Relaxed crystal structures

Hg(SCN)Cl (Pnma), relaxed in r2SCAN+D4:
{"group": "Pnma", "cell": {"a": 10.485, "b": 4.111, "c": 10.018}, "sites": [["Hg", "4c", 0.1397, 0.25, 0.097], ["C", "4c", 0.3515, 0.25, 0.8828], ["N", "4c", 0.3494, 0.25, 0.766], ["S", "4c", 0.3637, 0.25, 0.0472], ["Cl", "4c", 0.414, 0.25, 0.3737]]}

Sc(SCN)Cl2 (P-1), relaxed in r2SCAN+D4:
{"group": "P-1", "cell": {"a": 6.355, "b": 8.641, "c": 6.03, "alpha": 99.21, "beta": 92.08, "gamma": 58.42}, "sites": [["Sc", "2i", 0.1633, 0.1254, 0.0005], ["N", "2i", 0.1553, 0.317, 0.8208], ["C", "2i", 0.1689, 0.4376, 0.7716], ["S", "2i", 0.1905, 0.6024, 0.7034], ["Cl", "2i", 0.5159, 0.8673, 0.7522], ["Cl", "2i", 0.8544, 0.0892, 0.7726]]}

Ti(SCN)2Cl2 (P-1), relaxed in r2SCAN+D4:
{"group": "P-1", "cell": {"a": 5.493, "b": 5.813, "c": 6.015, "alpha": 85.07, "beta": 74.99, "gamma": 80.15}, "sites": [["Ti", "1a", 0, 0, 0], ["N", "2i", 0.242, 0.1718, 0.0942], ["C", "2i", 0.4086, 0.2157, 0.1646], ["S", "2i", 0.6363, 0.2693, 0.266], ["Cl", "2i", 1.0172, 0.7425, 0.3027]]}

Ti(SCN)2Cl2 (P-1), relaxed in r2SCAN+rVV10:
{"group": "P-1", "cell": {"a": 5.468, "b": 5.743, "c": 5.976, "alpha": 85.33, "beta": 74.16, "gamma": 80.99}, "sites": [["Ti", "1a", 0, 0, 0], ["N", "2i", 0.2454, 0.1797, 0.0869], ["C", "2i", 0.4107, 0.2202, 0.1629], ["S", "2i", 0.6359, 0.2678, 0.2728], ["Cl", "2i", 0.0213, 0.7438, 0.3058]]}

Ti(SCN)2Cl2 (P21/c), relaxed in r2SCAN+D4:
{"group": "P2_1/c", "cell": {"a": 5.993, "b": 6.14, "c": 10.298, "beta": 105.03}, "sites": [["Ti", "2a", 0, 0, 0], ["N", "4e", 0.125, 0.1491, 0.8577], ["C", "4e", 0.2083, 0.2326, 0.7793], ["S", "4e", 0.3372, 0.3472, 0.6774], ["Cl", "4e", 0.2303, 0.7113, 0.9913]]}

Zr(SCN)2Cl2 (P-1), relaxed in r2SCAN+D4:
{"group": "P-1", "cell": {"a": 5.686, "b": 5.958, "c": 6.122, "alpha": 86.19, "beta": 74.41, "gamma": 81.43}, "sites": [["Zr", "1a", 0, 0, 0], ["N", "2i", 0.2576, 0.1858, 0.092], ["C", "2i", 0.416, 0.2227, 0.1689], ["S", "2i", 0.6298, 0.2685, 0.282], ["Cl", "2i", 0.0264, 0.7395, 0.3111]]}

Sc(SCN)2Cl (C2/m), relaxed in r2SCAN+D4:
{"group": "C2/m", "cell": {"a": 12.395, "b": 4.975, "c": 5.679, "beta": 93.26}, "sites": [["Sc", "2a", 0, 0, 0], ["Cl", "2b", 0, 0.5, 0], ["N", "4i", 0.097, 0, 0.3198], ["C", "4i", 0.1336, 0, 0.515], ["S", "4i", 0.1854, 0, 0.783]]}

Ti(SCN)2Cl2 (P2/c), relaxed in r2SCAN+D4:
{"group": "P2/c", "cell": {"a": 6.039, "b": 7.191, "c": 9.704, "beta": 102.13}, "sites": [["Ti", "2e", 0, 0.2234, 0.25], ["N", "4g", 0.8631, 0.1702, 0.4156], ["C", "4g", 0.8016, 0.1273, 0.5186], ["S", "4g", 0.7214, 0.0709, 0.6602], ["Cl", "4g", 0.2657, 0.4136, 0.3578]]}

Ti(SCN)2Cl2 (P-1), relaxed in r2SCAN+D4:
{"group": "P-1", "cell": {"a": 5.949, "b": 7.022, "c": 10.024, "alpha": 85.55, "beta": 78.98, "gamma": 73.36}, "sites": [["Ti", "2i", 0.0647, 0.2789, 0.2556], ["C", "2i", 0.159, 0.6322, 0.0128], ["C", "2i", 0.2462, 0.3639, 0.5161], ["N", "2i", 0.0925, 0.6664, 0.9078], ["N", "2i", 0.1934, 0.3315, 0.4144], ["S", "2i", 0.2452, 0.588, 0.1571], ["S", "2i", 0.3141, 0.4051, 0.6563], ["Cl", "2i", 0.1422, 0.9215, 0.642], ["Cl", "2i", 0.3986, 0.0681, 0.1635]]}
